Relaxed structures: P-62m Pd2Si(11-21) on Fm-3m Au(111)

2 cells of Pd2Si(11-21) on 15 of Au(111), with [2-1-1-3] along [2-31]; the film is strained by +4.8% and −1.7% in the plane and −1.5% along its normal. The learned potential PET-MAD placed the film on the substrate, for up to three pairs of terminations. DFT then relaxed up to 6 Å on each side of the interface, with the rest of the substrate held and the rest of the film rigid, and the same atoms of each slab alone.

The interface (75 Au, 60 Pd and 30 Si atoms), relaxed in r2SCAN+rVV10:
165
Lattice="-1.4537 7.5535 0 -14.5368 0 0 0 0 35.84" pbc="T T F"
Au -14.535 1.676 7.016
Au -11.628 1.676 7.016
Au -8.721 1.676 7.016
Au -5.813 1.676 7.016
Au -2.906 1.676 7.016
Au -13.082 4.194 7.016
Au -10.174 4.194 7.016
Au -7.267 4.194 7.016
Au -4.36 4.194 7.016
Au -1.452 4.194 7.016
Au -14.535 6.712 7.016
Au -11.628 6.712 7.016
Au -8.721 6.712 7.016
Au -5.813 6.712 7.016
Au -2.906 6.712 7.016
Au -13.083 2.514 9.444
Au -10.176 2.514 9.444
Au -7.268 2.514 9.444
Au -4.361 2.514 9.444
Au -1.454 2.514 9.444
Au -14.537 5.032 9.444
Au -11.629 5.032 9.444
Au -8.722 5.032 9.444
Au -5.814 5.032 9.444
Au -2.907 5.032 9.444
Au -13.083 7.55 9.444
Au -10.176 7.55 9.444
Au -7.268 7.55 9.444
Au -4.361 7.55 9.444
Au -1.454 7.55 9.444
Au -13.083 0.839 11.815
Au -10.176 0.839 11.815
Au -7.268 0.839 11.815
Au -4.361 0.839 11.815
Au -1.454 0.839 11.815
Au -14.537 3.357 11.815
Au -11.629 3.357 11.815
Au -8.722 3.357 11.815
Au -5.815 3.357 11.815
Au -2.907 3.357 11.815
Au -13.083 5.875 11.815
Au -10.176 5.875 11.815
Au -7.268 5.875 11.815
Au -4.361 5.875 11.815
Au -1.454 5.875 11.815
Au -2.901 1.706 14.139
Au -13.079 4.166 14.123
Au -1.47 4.228 14.141
Au -11.619 6.693 14.106
Au -14.531 1.652 14.217
Au -11.62 1.71 14.175
Au -8.729 1.693 14.171
Au -5.798 1.695 14.164
Au -10.144 4.193 14.215
Au -7.255 4.228 14.171
Au -4.334 4.239 14.203
Au -14.569 6.736 14.17
Au -8.692 6.712 14.181
Au -5.817 6.732 14.18
Au -2.887 6.735 14.248
Au -11.611 0.015 16.415
Au -2.935 0.128 16.477
Au -7.275 2.563 16.477
Au -1.457 2.606 16.46
Au -14.515 5.01 16.45
Au -11.677 5.048 16.511
Au -10.166 7.53 16.468
Au -5.884 0.107 16.628
Au -13.044 2.535 16.603
Au -4.386 2.602 16.563
Au -5.731 5.059 16.553
Au -10.194 2.597 16.691
Au -8.669 5.116 16.665
Au -2.798 5.221 16.723
Au -14.379 0.071 16.961
Si -11.755 6.723 18.453
Si -4.575 6.498 18.578
Si -9.061 3.782 18.686
Si -1.847 3.769 18.664
Pd -1.699 1.214 18.81
Pd -8.942 1.291 18.842
Pd -4.464 1.093 18.913
Pd -11.735 1.228 18.909
Pd -6.873 5.913 18.874
Pd -13.982 6.028 18.891
Pd -4.244 4.03 19.012
Pd -6.798 3.012 19.137
Pd -14.133 3.077 19.069
Pd -11.493 4.034 19.07
Pd -9.641 6.142 19.424
Si -13.94 0.606 19.517
Si -6.672 0.575 19.525
Pd -2.343 6.107 19.455
Si -10.42 2.221 20.707
Si -3.136 2.192 20.661
Si -13.373 4.645 20.764
Si -6.111 4.634 20.792
Pd -11.961 7.041 20.928
Pd -4.697 7.026 20.967
Pd -8.542 4.034 21.075
Pd -1.258 4.012 21.08
Pd -8.266 1.188 21.44
Pd -1.007 1.166 21.423
Pd -12.78 1.934 21.405
Pd -5.457 1.885 21.428
Pd -14.752 6.69 21.411
Pd -7.486 6.675 21.419
Pd -11.257 4.301 21.823
Pd -3.982 4.282 21.802
Si -2.525 6.243 21.91
Si -9.808 6.259 21.894
Si -12.051 0.195 23.146
Si -14.98 2.7 23.141
Si -4.785 0.185 23.162
Si -7.71 2.712 23.153
Pd -13.618 4.846 23.236
Pd -6.338 4.847 23.244
Pd -10.232 2.01 23.282
Pd -2.953 2.006 23.284
Pd -9.108 4.662 23.704
Pd -1.839 4.662 23.704
Pd -11.423 6.67 23.719
Pd -4.155 6.67 23.719
Pd -8.727 7.549 23.754
Pd -1.459 7.549 23.754
Pd -12.894 2.247 24.213
Pd -5.626 2.247 24.213
Si -11.415 4.21 24.274
Si -4.147 4.21 24.274
Si -9.325 0.757 25.36
Si -2.057 0.757 25.36
Si -15.087 5.811 25.363
Si -7.819 5.811 25.363
Pd -7.97 2.94 25.585
Pd -0.701 2.94 25.585
Pd -11.78 0.021 25.681
Pd -4.512 0.021 25.681
Pd -10.706 2.669 26.037
Pd -3.438 2.669 26.037
Pd -13.034 4.747 26.005
Pd -5.766 4.747 26.005
Pd -10.226 5.469 26.093
Pd -2.958 5.469 26.093
Pd -14.52 0.303 26.436
Pd -7.252 0.303 26.436
Si -13.04 2.263 26.662
Si -5.771 2.263 26.662
Pd -9.7 0.765 27.809
Pd -2.432 0.765 27.809
Pd -15.018 5.531 27.838
Pd -7.749 5.531 27.838
Si -9.552 3.714 27.894
Si -2.283 3.714 27.894
Si -12.555 6.202 27.904
Si -5.286 6.202 27.904
Pd -14.774 2.546 28.342
Pd -7.506 2.546 28.342
Pd -12.019 3.653 28.311
Pd -4.75 3.653 28.311
Pd -12.486 0.625 28.379
Pd -5.218 0.625 28.379
Si -7.508 0.131 28.814
Si -0.24 0.131 28.814
Pd -10.374 5.822 28.811
Pd -3.106 5.822 28.811

The strained slab of P-62m Pd2Si(11-21) alone (60 Pd and 30 Si atoms), relaxed in r2SCAN+rVV10:
90
Lattice="-1.4537 7.5535 0 -14.5368 0 0 0 0 23.04" pbc="T T F"
Pd -9.125 1.141 6.506
Pd -1.856 1.141 6.506
Si -9.079 3.676 6.477
Si -1.81 3.676 6.477
Si -12.019 6.403 6.492
Si -4.751 6.403 6.492
Pd -14.274 5.653 6.557
Pd -7.006 5.653 6.557
Pd -11.866 0.87 6.725
Pd -4.598 0.87 6.725
Pd -11.541 3.852 6.767
Pd -4.272 3.852 6.767
Pd -14.158 2.794 6.902
Pd -6.89 2.794 6.902
Si -14.112 0.375 7.025
Si -6.843 0.375 7.025
Pd -9.777 5.995 7.197
Pd -2.509 5.995 7.197
Si -10.384 2.218 8.322
Si -3.115 2.218 8.322
Si -13.354 4.5 8.441
Si -6.085 4.5 8.441
Pd -8.493 4.034 8.847
Pd -1.224 4.034 8.847
Pd -11.921 7.197 8.808
Pd -4.653 7.197 8.808
Pd -8.166 1.2 9.102
Pd -0.898 1.2 9.102
Pd -14.717 6.7 9.061
Pd -7.449 6.7 9.061
Pd -12.651 1.944 9.178
Pd -5.383 1.944 9.178
Pd -11.216 4.366 9.521
Pd -3.948 4.366 9.521
Si -9.741 6.288 9.645
Si -2.472 6.288 9.645
Si -12.041 0.17 10.868
Si -4.773 0.17 10.868
Si -14.956 2.7 10.87
Si -7.688 2.7 10.87
Pd -13.585 4.839 10.92
Pd -6.317 4.839 10.92
Pd -10.192 2 10.96
Pd -2.924 2 10.96
Pd -9.075 4.665 11.428
Pd -1.807 4.665 11.428
Pd -11.391 6.673 11.444
Pd -4.123 6.673 11.444
Pd -15.963 7.552 11.478
Pd -8.695 7.552 11.478
Pd -12.862 2.25 11.938
Pd -5.593 2.25 11.938
Si -11.383 4.213 11.999
Si -4.115 4.213 11.999
Si -9.293 0.76 13.085
Si -2.024 0.76 13.085
Si -15.055 5.814 13.088
Si -7.786 5.814 13.088
Pd -7.937 2.943 13.309
Pd -0.669 2.943 13.309
Pd -11.748 0.024 13.405
Pd -4.48 0.024 13.405
Pd -13.002 4.75 13.73
Pd -5.733 4.75 13.73
Pd -10.674 2.672 13.761
Pd -3.405 2.672 13.761
Pd -10.194 5.472 13.818
Pd -2.926 5.472 13.818
Pd -14.488 0.306 14.161
Pd -7.22 0.306 14.161
Si -13.008 2.266 14.387
Si -5.739 2.266 14.387
Pd -9.668 0.768 15.533
Pd -2.4 0.768 15.533
Si -9.519 3.717 15.618
Si -2.251 3.717 15.618
Pd -14.985 5.534 15.563
Pd -7.717 5.534 15.563
Si -12.522 6.205 15.629
Si -5.254 6.205 15.629
Pd -11.987 3.656 16.036
Pd -4.718 3.656 16.036
Pd -12.454 0.628 16.104
Pd -5.185 0.628 16.104
Pd -14.742 2.549 16.067
Pd -7.473 2.549 16.067
Si -7.476 0.134 16.539
Si -0.208 0.134 16.539
Pd -10.342 5.825 16.535
Pd -3.074 5.825 16.535
